Relaxed structures from a DFT study of the reaction O-H* + SnI4 → O-SnI3* + HI (first ligand exchange) on hydroxylated rutile SnO2(110), with 4.7 terminal OH and 4.7 bridging OH per nm²

They can include metastable forms and reference structures, such as a clean host or a free molecule. Learned potentials proposed many of the starting structures, and made any amorphous part.

A slab (H24I4O108Sn49), relaxed in r2SCAN+rVV10 with the first 90 atoms held:
185
Lattice="11.7086 0 0 4.0184 10.9974 0 0 0 32.5" pbc="T T F"
H 0.828 0.143 6.004
H 3.453 1.976 6.006
H 6.062 3.806 6
H 8.692 5.643 6.003
H 11.317 7.475 6.007
H 13.927 9.304 6.001
O 2.922 1.295 6.444
O 5.537 3.125 6.444
O 8.164 4.962 6.444
O 10.786 6.794 6.445
O 13.402 8.622 6.445
O 4.319 10.459 6.444
H 6.565 1.755 6.693
H 9.187 3.588 6.692
H 11.807 5.422 6.694
H 2.718 7.256 6.695
H 5.341 9.089 6.694
H 7.963 10.921 6.693
O 7.095 1.01 7.107
O 9.716 2.843 7.107
O 12.337 4.676 7.109
O 3.249 6.51 7.108
O 5.871 8.343 7.108
O 8.492 10.176 7.108
O 9.669 0.12 8.24
O 12.29 1.953 8.241
O 3.202 3.786 8.242
O 5.824 5.619 8.24
O 8.445 7.452 8.241
O 11.066 9.284 8.242
Sn 2.659 1.777 8.392
Sn 5.279 3.61 8.392
Sn 7.901 5.443 8.391
Sn 10.522 7.275 8.392
Sn 13.143 9.109 8.392
Sn 4.056 10.942 8.392
Sn 8.5 1.793 8.464
Sn 11.122 3.626 8.466
Sn 2.034 5.459 8.466
Sn 4.655 7.292 8.465
Sn 7.277 9.125 8.466
Sn 9.898 10.958 8.466
O 4.719 1.633 8.638
O 7.339 3.466 8.635
O 9.961 5.299 8.638
O 12.582 7.132 8.639
O 3.494 8.965 8.635
O 6.116 10.798 8.637
O 7.262 0.776 9.745
O 9.883 2.609 9.745
O 12.504 4.442 9.746
O 3.417 6.274 9.745
O 6.038 8.107 9.745
O 8.659 9.94 9.746
O 11.658 0.071 10.449
O 2.571 1.904 10.45
O 5.192 3.738 10.449
O 7.813 5.571 10.449
O 10.434 7.403 10.45
O 13.055 9.236 10.45
Sn 1.314 0.911 11.747
O 5.114 1.058 11.712
Sn 3.936 2.744 11.747
O 7.735 2.891 11.712
Sn 6.556 4.577 11.747
O 10.356 4.724 11.713
Sn 9.178 6.41 11.747
O 12.977 6.557 11.713
Sn 11.799 8.243 11.747
O 3.89 8.39 11.713
Sn 14.42 10.076 11.748
O 6.511 10.223 11.714
Sn 7.173 0.905 11.802
Sn 9.794 2.737 11.802
Sn 12.415 4.57 11.802
Sn 3.328 6.403 11.802
Sn 5.949 8.236 11.802
Sn 8.57 10.069 11.803
O 9.226 0.759 11.857
O 11.847 2.592 11.857
O 2.76 4.425 11.858
O 5.381 6.258 11.858
O 8.002 8.091 11.858
O 10.623 9.924 11.857
O 2.657 1.782 13.054
O 5.278 3.615 13.054
O 7.899 5.448 13.054
O 10.52 7.281 13.055
O 13.141 9.114 13.055
O 4.054 10.947 13.054
O 7.123 0.977 13.849
O 9.744 2.81 13.849
O 12.365 4.641 13.848
O 3.277 6.476 13.848
O 5.897 8.308 13.847
O 8.521 10.141 13.847
O 9.642 0.165 15.041
O 12.261 1.997 15.044
O 3.177 3.831 15.045
O 5.798 5.664 15.041
O 8.417 7.495 15.043
O 11.04 9.331 15.043
Sn 11.694 0.019 15.102
Sn 2.606 1.853 15.098
Sn 5.23 3.686 15.099
Sn 7.85 5.518 15.102
Sn 10.47 7.352 15.1
Sn 13.092 9.185 15.101
Sn 5.845 0.015 15.156
O 4.667 1.7 15.189
Sn 8.467 1.845 15.154
O 7.289 3.531 15.193
Sn 11.086 3.679 15.158
O 9.908 5.365 15.189
Sn 13.708 5.512 15.154
O 12.53 7.198 15.191
Sn 4.62 7.344 15.155
O 3.442 9.03 15.19
Sn 7.241 9.177 15.151
O 6.062 10.863 15.189
O 12.455 4.516 16.449
O 8.607 10.012 16.446
O 7.212 0.857 16.456
O 9.825 2.683 16.457
O 3.366 6.352 16.453
O 5.985 8.184 16.452
O 2.517 1.978 17.15
O 11.602 0.144 17.16
O 5.154 3.811 17.156
O 7.762 5.638 17.16
O 10.382 7.478 17.154
O 13.005 9.316 17.159
O 5.059 1.118 18.241
O 10.307 4.788 18.246
O 7.688 2.951 18.314
O 12.927 6.618 18.257
O 3.84 8.452 18.272
O 6.461 10.287 18.26
Sn 1.281 0.961 18.434
Sn 3.904 2.796 18.42
Sn 6.525 4.629 18.448
Sn 9.147 6.459 18.434
Sn 11.767 8.29 18.434
Sn 14.385 10.125 18.445
Sn 7.119 0.973 18.515
Sn 9.75 2.812 18.516
Sn 12.366 4.642 18.506
Sn 3.277 6.475 18.512
Sn 5.9 8.308 18.509
Sn 8.519 10.139 18.5
O 9.195 0.805 18.693
O 11.826 2.631 18.653
O 2.735 4.466 18.656
O 5.356 6.301 18.673
O 7.978 8.133 18.661
O 10.594 9.96 18.655
O 2.698 1.748 19.781
O 5.299 3.577 19.794
O 7.932 5.416 19.8
O 10.554 7.238 19.792
O 13.172 9.064 19.793
O 4.086 10.906 19.797
H 3.227 0.999 20.194
H 5.817 2.826 20.211
H 8.465 4.682 20.225
H 11.087 6.492 20.204
H 13.702 8.319 20.21
H 4.628 10.162 20.205
O 6.743 1.381 20.468
O 9.577 3.371 20.454
O 12.105 5.115 20.454
O 3.006 6.948 20.459
O 5.662 8.822 20.451
O 8.268 10.646 20.451
H 6.084 0.741 20.785
H 11.529 4.449 20.862
H 2.46 6.275 20.89
H 5.149 8.158 20.934
H 7.74 9.978 20.913
H 9.273 2.655 21.032
I 8.816 0.475 22.577
I 1.249 1.705 22.858
I 4.144 8.553 23.813
Sn 11.088 0.131 23.959
I 10.745 0.798 26.53

A slab (H24I4O108Sn49), relaxed in r2SCAN+rVV10 with the first 90 atoms held:
185
Lattice="11.7086 0 0 4.0184 10.9974 0 0 0 32.5" pbc="T T F"
H 0.828 0.143 6.004
H 3.453 1.976 6.006
H 6.062 3.806 6
H 8.692 5.643 6.003
H 11.317 7.475 6.007
H 13.927 9.304 6.001
O 2.922 1.295 6.444
O 5.537 3.125 6.444
O 8.164 4.962 6.444
O 10.786 6.794 6.445
O 13.402 8.622 6.445
O 4.319 10.459 6.444
H 6.565 1.755 6.693
H 9.187 3.588 6.692
H 11.807 5.422 6.694
H 2.718 7.256 6.695
H 5.341 9.089 6.694
H 7.963 10.921 6.693
O 7.095 1.01 7.107
O 9.716 2.843 7.107
O 12.337 4.676 7.109
O 3.249 6.51 7.108
O 5.871 8.343 7.108
O 8.492 10.176 7.108
O 9.669 0.12 8.24
O 12.29 1.953 8.241
O 3.202 3.786 8.242
O 5.824 5.619 8.24
O 8.445 7.452 8.241
O 11.066 9.284 8.242
Sn 2.659 1.777 8.392
Sn 5.279 3.61 8.392
Sn 7.901 5.443 8.391
Sn 10.522 7.275 8.392
Sn 13.143 9.109 8.392
Sn 4.056 10.942 8.392
Sn 8.5 1.793 8.464
Sn 11.122 3.626 8.466
Sn 2.034 5.459 8.466
Sn 4.655 7.292 8.465
Sn 7.277 9.125 8.466
Sn 9.898 10.958 8.466
O 4.719 1.633 8.638
O 7.339 3.466 8.635
O 9.961 5.299 8.638
O 12.582 7.132 8.639
O 3.494 8.965 8.635
O 6.116 10.798 8.637
O 7.262 0.776 9.745
O 9.883 2.609 9.745
O 12.504 4.442 9.746
O 3.417 6.274 9.745
O 6.038 8.107 9.745
O 8.659 9.94 9.746
O 11.658 0.071 10.449
O 2.571 1.904 10.45
O 5.192 3.738 10.449
O 7.813 5.571 10.449
O 10.434 7.403 10.45
O 13.055 9.236 10.45
Sn 1.314 0.911 11.747
O 5.114 1.058 11.712
Sn 3.936 2.744 11.747
O 7.735 2.891 11.712
Sn 6.556 4.577 11.747
O 10.356 4.724 11.713
Sn 9.178 6.41 11.747
O 12.977 6.557 11.713
Sn 11.799 8.243 11.747
O 3.89 8.39 11.713
Sn 14.42 10.076 11.748
O 6.511 10.223 11.714
Sn 7.173 0.905 11.802
Sn 9.794 2.737 11.802
Sn 12.415 4.57 11.802
Sn 3.328 6.403 11.802
Sn 5.949 8.236 11.802
Sn 8.57 10.069 11.803
O 9.226 0.759 11.857
O 11.847 2.592 11.857
O 2.76 4.425 11.858
O 5.381 6.258 11.858
O 8.002 8.091 11.858
O 10.623 9.924 11.857
O 2.657 1.782 13.054
O 5.278 3.615 13.054
O 7.899 5.448 13.054
O 10.52 7.281 13.055
O 13.141 9.114 13.055
O 4.054 10.947 13.054
O 7.123 0.976 13.848
O 9.743 2.809 13.848
O 12.363 4.642 13.847
O 3.278 6.476 13.847
O 5.899 8.308 13.849
O 8.52 10.141 13.848
O 9.643 0.166 15.044
O 12.262 1.997 15.043
O 3.174 3.83 15.044
O 5.797 5.665 15.044
O 8.417 7.496 15.043
O 11.038 9.33 15.046
Sn 11.695 0.02 15.102
Sn 2.607 1.852 15.101
Sn 5.228 3.686 15.1
Sn 7.849 5.518 15.101
Sn 10.47 7.351 15.1
Sn 13.092 9.185 15.099
Sn 5.844 0.014 15.155
O 4.666 1.699 15.188
Sn 8.466 1.846 15.155
O 7.287 3.532 15.192
Sn 11.086 3.678 15.153
O 9.908 5.364 15.191
Sn 13.707 5.512 15.15
O 12.529 7.198 15.19
Sn 4.622 7.346 15.156
O 3.443 9.031 15.19
Sn 7.242 9.177 15.154
O 6.063 10.863 15.192
O 12.453 4.514 16.448
O 3.365 6.349 16.447
O 7.213 0.849 16.452
O 9.832 2.684 16.453
O 5.988 8.184 16.457
O 8.605 10.015 16.451
O 11.61 0.146 17.162
O 2.517 1.976 17.158
O 5.139 3.815 17.155
O 7.759 5.649 17.159
O 10.378 7.478 17.156
O 13.007 9.313 17.154
O 5.064 1.125 18.241
O 7.685 2.955 18.267
O 10.305 4.787 18.266
O 12.922 6.617 18.251
O 3.838 8.452 18.264
O 6.462 10.283 18.289
Sn 1.282 0.96 18.445
Sn 3.902 2.794 18.434
Sn 6.521 4.626 18.438
Sn 9.143 6.461 18.438
Sn 11.768 8.294 18.428
Sn 14.387 10.125 18.439
Sn 7.121 0.978 18.509
Sn 9.743 2.81 18.511
Sn 12.365 4.64 18.502
Sn 3.274 6.475 18.5
Sn 5.9 8.304 18.518
Sn 8.522 10.147 18.506
O 9.199 0.802 18.665
O 11.82 2.635 18.665
O 2.731 4.467 18.658
O 5.349 6.296 18.659
O 7.982 8.139 18.675
O 10.598 9.964 18.655
O 2.684 1.753 19.798
O 5.307 3.574 19.795
O 7.927 5.412 19.795
O 10.568 7.23 19.792
O 13.167 9.074 19.792
O 4.082 10.909 19.802
H 3.221 1.01 20.214
H 5.84 2.824 20.203
H 8.456 4.67 20.215
H 11.107 6.473 20.186
H 13.697 8.324 20.201
H 4.604 10.167 20.228
O 2.984 6.953 20.445
O 8.31 10.704 20.441
O 6.844 1.455 20.455
O 9.491 3.297 20.461
O 12.103 5.13 20.454
O 5.611 8.738 20.47
H 6.274 0.788 20.867
H 8.972 2.616 20.912
H 11.563 4.455 20.891
H 2.439 6.277 20.872
H 5.04 8.06 20.865
H 7.909 10.006 20.976
I 8.968 7.879 22.614
I 4.947 6.469 23.396
I 5.795 10.812 23.405
Sn 6.732 8.368 24.004
I 7.256 8.288 26.628

A slab (H24I4O108Sn49), relaxed in r2SCAN+rVV10 with the first 90 atoms held:
185
Lattice="11.7086 0 0 4.0184 10.9974 0 0 0 32.5" pbc="T T F"
H 0.828 0.143 6.004
H 3.453 1.976 6.006
H 6.062 3.806 6
H 8.692 5.643 6.003
H 11.317 7.475 6.007
H 13.927 9.304 6.001
O 2.922 1.295 6.444
O 5.537 3.125 6.444
O 8.164 4.962 6.444
O 10.786 6.794 6.445
O 13.402 8.622 6.445
O 4.319 10.459 6.444
H 6.565 1.755 6.693
H 9.187 3.588 6.692
H 11.807 5.422 6.694
H 2.718 7.256 6.695
H 5.341 9.089 6.694
H 7.963 10.921 6.693
O 7.095 1.01 7.107
O 9.716 2.843 7.107
O 12.337 4.676 7.109
O 3.249 6.51 7.108
O 5.871 8.343 7.108
O 8.492 10.176 7.108
O 9.669 0.12 8.24
O 12.29 1.953 8.241
O 3.202 3.786 8.242
O 5.824 5.619 8.24
O 8.445 7.452 8.241
O 11.066 9.284 8.242
Sn 2.659 1.777 8.392
Sn 5.279 3.61 8.392
Sn 7.901 5.443 8.391
Sn 10.522 7.275 8.392
Sn 13.143 9.109 8.392
Sn 4.056 10.942 8.392
Sn 8.5 1.793 8.464
Sn 11.122 3.626 8.466
Sn 2.034 5.459 8.466
Sn 4.655 7.292 8.465
Sn 7.277 9.125 8.466
Sn 9.898 10.958 8.466
O 4.719 1.633 8.638
O 7.339 3.466 8.635
O 9.961 5.299 8.638
O 12.582 7.132 8.639
O 3.494 8.965 8.635
O 6.116 10.798 8.637
O 7.262 0.776 9.745
O 9.883 2.609 9.745
O 12.504 4.442 9.746
O 3.417 6.274 9.745
O 6.038 8.107 9.745
O 8.659 9.94 9.746
O 11.658 0.071 10.449
O 2.571 1.904 10.45
O 5.192 3.738 10.449
O 7.813 5.571 10.449
O 10.434 7.403 10.45
O 13.055 9.236 10.45
Sn 1.314 0.911 11.747
O 5.114 1.058 11.712
Sn 3.936 2.744 11.747
O 7.735 2.891 11.712
Sn 6.556 4.577 11.747
O 10.356 4.724 11.713
Sn 9.178 6.41 11.747
O 12.977 6.557 11.713
Sn 11.799 8.243 11.747
O 3.89 8.39 11.713
Sn 14.42 10.076 11.748
O 6.511 10.223 11.714
Sn 7.173 0.905 11.802
Sn 9.794 2.737 11.802
Sn 12.415 4.57 11.802
Sn 3.328 6.403 11.802
Sn 5.949 8.236 11.802
Sn 8.57 10.069 11.803
O 9.226 0.759 11.857
O 11.847 2.592 11.857
O 2.76 4.425 11.858
O 5.381 6.258 11.858
O 8.002 8.091 11.858
O 10.623 9.924 11.857
O 2.657 1.782 13.054
O 5.278 3.615 13.054
O 7.899 5.448 13.054
O 10.52 7.281 13.055
O 13.141 9.114 13.055
O 4.054 10.947 13.054
O 7.124 0.977 13.849
O 9.742 2.808 13.849
O 12.364 4.641 13.847
O 3.277 6.476 13.847
O 5.898 8.31 13.848
O 8.521 10.142 13.848
O 9.642 0.164 15.043
O 12.26 1.996 15.046
O 3.179 3.833 15.046
O 5.797 5.664 15.037
O 8.414 7.495 15.045
O 11.04 9.331 15.046
Sn 11.694 0.019 15.102
Sn 2.606 1.854 15.097
Sn 5.231 3.687 15.102
Sn 7.848 5.517 15.102
Sn 4.622 7.345 15.15
Sn 10.469 7.352 15.097
Sn 13.093 9.185 15.1
Sn 5.847 0.017 15.158
O 4.666 1.702 15.192
Sn 8.466 1.845 15.159
O 7.288 3.531 15.194
Sn 11.083 3.678 15.157
O 9.906 5.365 15.187
Sn 13.709 5.513 15.152
O 12.53 7.198 15.188
O 3.443 9.029 15.193
Sn 7.241 9.177 15.153
O 6.062 10.862 15.188
O 12.459 4.511 16.443
O 8.606 10.013 16.445
O 7.211 0.857 16.46
O 9.824 2.685 16.46
O 3.375 6.351 16.452
O 5.982 8.177 16.456
O 2.517 1.979 17.148
O 10.377 7.48 17.146
O 11.603 0.139 17.161
O 5.151 3.826 17.163
O 7.747 5.64 17.162
O 13.011 9.312 17.157
O 5.062 1.121 18.237
O 10.321 4.8 18.221
O 12.936 6.628 18.233
O 7.688 2.949 18.321
O 3.848 8.453 18.314
O 6.456 10.288 18.25
Sn 1.28 0.965 18.431
Sn 3.906 2.792 18.422
Sn 9.145 6.454 18.429
Sn 11.759 8.288 18.423
Sn 14.382 10.127 18.447
Sn 7.122 0.971 18.526
Sn 9.745 2.815 18.524
Sn 6.526 4.626 18.463
Sn 12.364 4.644 18.495
Sn 3.271 6.47 18.505
Sn 5.907 8.31 18.514
Sn 8.518 10.142 18.496
O 2.731 4.46 18.64
O 7.979 8.132 18.646
O 10.591 9.958 18.643
O 9.197 0.803 18.669
O 11.821 2.634 18.654
O 5.347 6.304 18.73
O 2.695 1.748 19.78
O 5.3 3.567 19.804
O 7.938 5.412 19.8
O 10.549 7.236 19.783
O 13.152 9.07 19.788
O 4.081 10.918 19.799
H 3.229 0.997 20.185
H 5.819 2.816 20.221
H 8.483 4.656 20.205
H 11.068 6.477 20.192
H 13.646 8.321 20.226
H 4.617 10.197 20.234
O 9.45 3.338 20.448
O 12.003 5.063 20.441
O 2.781 6.8 20.447
O 8.262 10.644 20.443
O 6.75 1.356 20.478
O 5.756 8.877 20.459
H 6.102 0.705 20.793
H 10.287 3.634 20.838
H 12.824 5.382 20.846
H 7.685 9.992 20.871
H 3.517 6.855 21.067
H 5.556 8.188 21.102
I 9.07 0.506 22.448
I 1.677 0.957 23.071
I 3.932 8.038 23.674
Sn 15.174 10.709 23.892
I 10.801 0.179 26.505

A slab (H24I4O108Sn49), relaxed in r2SCAN+rVV10 with the first 90 atoms held:
185
Lattice="11.7086 0 0 4.0184 10.9974 0 0 0 32.5" pbc="T T F"
H 0.828 0.143 6.003
H 3.453 1.976 6.006
H 6.062 3.806 6
H 8.692 5.643 6.003
H 11.317 7.475 6.007
H 13.927 9.304 6.001
O 2.922 1.295 6.444
O 5.537 3.125 6.444
O 8.164 4.962 6.444
O 10.786 6.794 6.445
O 13.402 8.622 6.445
O 4.319 10.459 6.444
H 6.565 1.755 6.693
H 9.187 3.588 6.692
H 11.807 5.422 6.694
H 2.718 7.256 6.695
H 5.341 9.089 6.694
H 7.963 10.921 6.693
O 7.095 1.01 7.107
O 9.716 2.843 7.107
O 12.337 4.676 7.109
O 3.249 6.51 7.108
O 5.871 8.343 7.108
O 8.492 10.176 7.108
O 9.669 0.12 8.24
O 12.29 1.953 8.241
O 3.202 3.786 8.242
O 5.824 5.618 8.24
O 8.445 7.452 8.241
O 11.066 9.284 8.242
Sn 2.659 1.777 8.392
Sn 5.279 3.61 8.392
Sn 7.901 5.443 8.391
Sn 10.522 7.275 8.392
Sn 13.143 9.109 8.392
Sn 4.056 10.942 8.392
Sn 8.5 1.793 8.464
Sn 11.122 3.626 8.466
Sn 2.034 5.459 8.466
Sn 4.655 7.292 8.465
Sn 7.277 9.125 8.466
Sn 9.898 10.958 8.466
O 4.719 1.633 8.638
O 7.339 3.466 8.635
O 9.961 5.299 8.638
O 12.582 7.132 8.638
O 3.494 8.965 8.635
O 6.116 10.798 8.637
O 7.262 0.776 9.745
O 9.883 2.609 9.745
O 12.504 4.442 9.746
O 3.417 6.274 9.746
O 6.038 8.107 9.745
O 8.659 9.94 9.746
O 11.658 0.071 10.449
O 5.192 3.738 10.449
O 7.813 5.57 10.449
O 2.571 1.904 10.45
O 10.434 7.403 10.45
O 13.056 9.236 10.45
Sn 1.314 0.911 11.747
O 5.114 1.058 11.712
Sn 3.936 2.744 11.747
O 7.735 2.891 11.712
Sn 6.556 4.577 11.747
O 10.356 4.724 11.713
Sn 9.178 6.41 11.747
O 12.977 6.557 11.713
Sn 11.799 8.243 11.747
O 3.89 8.39 11.713
Sn 14.42 10.076 11.748
O 6.511 10.223 11.714
Sn 7.173 0.904 11.802
Sn 9.794 2.737 11.802
Sn 12.415 4.57 11.802
Sn 3.328 6.403 11.802
Sn 5.949 8.236 11.802
Sn 8.57 10.069 11.802
O 9.226 0.759 11.857
O 11.847 2.592 11.857
O 2.76 4.425 11.858
O 5.381 6.258 11.858
O 8.002 8.091 11.858
O 10.623 9.924 11.857
O 2.657 1.782 13.054
O 5.278 3.615 13.054
O 7.899 5.448 13.054
O 10.52 7.28 13.054
O 13.141 9.114 13.054
O 4.054 10.947 13.054
O 7.123 0.976 13.848
O 9.744 2.809 13.849
O 12.365 4.641 13.848
O 3.278 6.475 13.848
O 5.898 8.307 13.847
O 8.521 10.142 13.847
O 9.642 0.165 15.043
O 12.26 1.997 15.044
O 3.177 3.831 15.046
O 5.798 5.664 15.043
O 8.417 7.495 15.045
O 11.039 9.331 15.045
Sn 11.694 0.019 15.101
Sn 2.606 1.853 15.097
Sn 5.23 3.686 15.099
Sn 7.85 5.518 15.101
Sn 10.47 7.352 15.099
Sn 13.092 9.185 15.101
Sn 5.846 0.015 15.156
O 4.666 1.7 15.189
Sn 8.467 1.846 15.154
O 7.289 3.531 15.193
Sn 11.086 3.679 15.158
O 9.908 5.365 15.19
Sn 13.708 5.512 15.154
O 12.53 7.199 15.191
Sn 4.621 7.344 15.155
O 3.442 9.03 15.191
Sn 7.241 9.177 15.15
O 6.062 10.863 15.19
O 12.455 4.515 16.45
O 8.608 10.011 16.445
O 7.213 0.856 16.456
O 9.826 2.682 16.458
O 3.367 6.349 16.452
O 5.986 8.183 16.452
O 2.515 1.979 17.15
O 11.601 0.145 17.16
O 5.152 3.814 17.155
O 7.76 5.64 17.16
O 10.382 7.479 17.153
O 13.005 9.317 17.158
O 5.058 1.119 18.237
O 10.306 4.788 18.245
O 7.687 2.95 18.313
O 12.927 6.619 18.257
O 3.84 8.452 18.271
O 6.461 10.287 18.261
Sn 1.281 0.96 18.434
Sn 3.903 2.795 18.42
Sn 6.524 4.628 18.447
Sn 9.147 6.459 18.434
Sn 11.766 8.29 18.433
Sn 14.385 10.125 18.445
Sn 7.117 0.973 18.515
Sn 9.749 2.812 18.517
Sn 12.365 4.643 18.507
Sn 3.277 6.475 18.511
Sn 5.899 8.309 18.509
Sn 8.519 10.139 18.498
O 9.194 0.805 18.691
O 11.826 2.632 18.651
O 2.734 4.466 18.653
O 5.356 6.301 18.668
O 7.978 8.134 18.659
O 10.594 9.96 18.651
O 2.697 1.748 19.782
O 5.298 3.577 19.794
O 7.93 5.418 19.8
O 10.553 7.238 19.792
O 13.171 9.065 19.793
O 4.085 10.906 19.797
H 3.226 1 20.195
H 5.815 2.824 20.21
H 8.462 4.683 20.226
H 11.086 6.492 20.203
H 13.701 8.321 20.212
H 4.627 10.162 20.206
O 8.275 10.649 20.448
O 6.735 1.374 20.467
O 9.573 3.371 20.454
O 12.103 5.115 20.454
O 3.008 6.948 20.458
O 5.661 8.82 20.451
H 6.069 0.734 20.774
H 11.53 4.447 20.865
H 2.469 6.273 20.895
H 5.148 8.156 20.932
H 7.757 9.978 20.915
H 9.273 2.654 21.032
I 8.804 0.487 22.579
I 1.231 1.726 22.864
I 4.13 8.567 23.794
Sn 11.075 0.144 23.959
I 10.747 0.783 26.539

A slab (H23I3O108Sn49), relaxed in r2SCAN+rVV10 with the first 90 atoms held:
183
Lattice="11.7086 0 0 4.0184 10.9974 0 0 0 32.5" pbc="T T F"
H 0.828 0.143 6.004
H 3.453 1.976 6.006
H 6.062 3.806 6
H 8.692 5.643 6.003
H 11.317 7.475 6.007
H 13.927 9.304 6.001
O 2.922 1.295 6.444
O 5.537 3.125 6.444
O 8.164 4.962 6.444
O 10.786 6.794 6.445
O 13.402 8.622 6.445
O 4.319 10.459 6.444
H 6.565 1.755 6.693
H 9.187 3.588 6.692
H 11.807 5.422 6.694
H 2.718 7.256 6.695
H 5.341 9.089 6.694
H 7.963 10.921 6.693
O 7.095 1.01 7.107
O 9.716 2.843 7.107
O 12.337 4.676 7.109
O 3.249 6.51 7.108
O 5.871 8.343 7.108
O 8.492 10.176 7.108
O 9.669 0.12 8.24
O 12.29 1.953 8.241
O 3.202 3.786 8.242
O 5.824 5.619 8.24
O 8.445 7.452 8.241
O 11.066 9.284 8.242
Sn 2.659 1.777 8.392
Sn 5.279 3.61 8.392
Sn 7.901 5.443 8.391
Sn 10.522 7.275 8.392
Sn 13.143 9.109 8.392
Sn 4.056 10.942 8.392
Sn 8.5 1.793 8.464
Sn 11.122 3.626 8.466
Sn 2.034 5.459 8.466
Sn 4.655 7.292 8.465
Sn 7.277 9.125 8.466
Sn 9.898 10.958 8.466
O 4.719 1.633 8.638
O 7.339 3.466 8.635
O 9.961 5.299 8.638
O 12.582 7.132 8.639
O 3.494 8.965 8.635
O 6.116 10.798 8.637
O 7.262 0.776 9.745
O 9.883 2.609 9.745
O 12.504 4.442 9.746
O 3.417 6.274 9.745
O 6.038 8.107 9.745
O 8.659 9.94 9.746
O 11.658 0.071 10.449
O 2.571 1.904 10.45
O 5.192 3.738 10.449
O 7.813 5.571 10.449
O 10.434 7.403 10.45
O 13.055 9.236 10.45
Sn 1.314 0.911 11.747
O 5.114 1.058 11.712
Sn 3.936 2.744 11.747
O 7.735 2.891 11.712
Sn 6.556 4.577 11.747
O 10.356 4.724 11.713
Sn 9.178 6.41 11.747
O 12.977 6.557 11.713
Sn 11.799 8.243 11.747
O 3.89 8.39 11.713
Sn 14.42 10.076 11.748
O 6.511 10.223 11.714
Sn 7.173 0.905 11.802
Sn 9.794 2.737 11.802
Sn 12.415 4.57 11.802
Sn 3.328 6.403 11.802
Sn 5.949 8.236 11.802
Sn 8.57 10.069 11.803
O 9.226 0.759 11.857
O 11.847 2.592 11.857
O 2.76 4.425 11.858
O 5.381 6.258 11.858
O 8.002 8.091 11.858
O 10.623 9.924 11.857
O 2.657 1.782 13.054
O 5.278 3.615 13.054
O 7.899 5.448 13.054
O 10.52 7.281 13.055
O 13.141 9.114 13.055
O 4.054 10.947 13.054
O 7.124 0.973 13.848
O 9.748 2.808 13.849
O 3.277 6.475 13.846
O 5.9 8.308 13.848
O 8.522 10.139 13.848
O 12.364 4.641 13.85
O 12.264 2.001 15.047
O 3.173 3.829 15.042
O 5.797 5.665 15.044
O 8.418 7.496 15.047
Sn 11.696 0.021 15.099
O 9.643 0.163 15.053
Sn 2.608 1.851 15.099
Sn 5.228 3.685 15.096
Sn 7.851 5.518 15.1
Sn 10.471 7.349 15.101
Sn 13.091 9.184 15.101
O 11.038 9.326 15.051
Sn 5.843 0.012 15.16
O 4.666 1.698 15.186
Sn 8.467 1.847 15.155
O 7.288 3.532 15.188
Sn 11.089 3.681 15.163
O 9.909 5.364 15.186
Sn 13.708 5.51 15.151
O 12.531 7.197 15.196
Sn 4.62 7.345 15.151
O 3.442 9.031 15.19
Sn 7.243 9.177 15.155
O 6.063 10.863 15.187
O 7.214 0.848 16.448
O 3.361 6.35 16.447
O 9.833 2.688 16.453
O 12.45 4.538 16.466
O 5.98 8.187 16.452
O 8.6 10.011 16.456
O 5.137 3.813 17.144
O 11.62 0.142 17.154
O 2.516 1.977 17.155
O 7.771 5.642 17.155
O 10.393 7.456 17.162
O 13.005 9.298 17.162
O 5.062 1.113 18.237
O 7.689 2.947 18.253
O 10.312 4.789 18.278
O 3.816 8.442 18.264
O 6.455 10.278 18.289
Sn 1.285 0.962 18.445
Sn 3.907 2.784 18.428
Sn 6.531 4.612 18.423
Sn 9.142 6.456 18.449
O 12.96 6.635 18.358
Sn 11.758 8.29 18.438
Sn 14.388 10.132 18.422
Sn 7.122 0.97 18.505
Sn 9.745 2.812 18.514
Sn 12.372 4.642 18.53
Sn 3.299 6.465 18.499
Sn 5.892 8.301 18.507
Sn 8.516 10.139 18.522
O 9.203 0.807 18.638
O 5.366 6.288 18.633
O 10.589 9.958 18.636
O 11.824 2.634 18.662
O 2.742 4.469 18.662
O 7.971 8.13 18.674
O 2.691 1.746 19.792
O 5.318 3.554 19.763
O 7.918 5.408 19.794
O 10.551 7.244 19.803
O 13.1 9.182 19.784
O 4.072 10.912 19.79
H 3.224 1.009 20.222
H 5.848 2.814 20.192
H 8.442 4.67 20.226
H 11.078 6.503 20.226
H 4.585 10.166 20.211
O 6.849 1.446 20.448
O 5.526 8.694 20.431
O 9.48 3.293 20.458
O 12.123 5.12 20.475
O 3.25 6.839 20.534
H 13.522 8.632 20.469
O 8.321 10.687 20.457
H 6.277 0.781 20.862
H 8.97 2.608 20.914
H 11.611 4.438 20.932
H 2.713 6.169 20.988
H 7.945 10.006 21.037
Sn 4.905 7.663 21.983
I 5.072 5.099 22.818
I 14.548 9.035 23.088
I 7.07 8.652 23.405
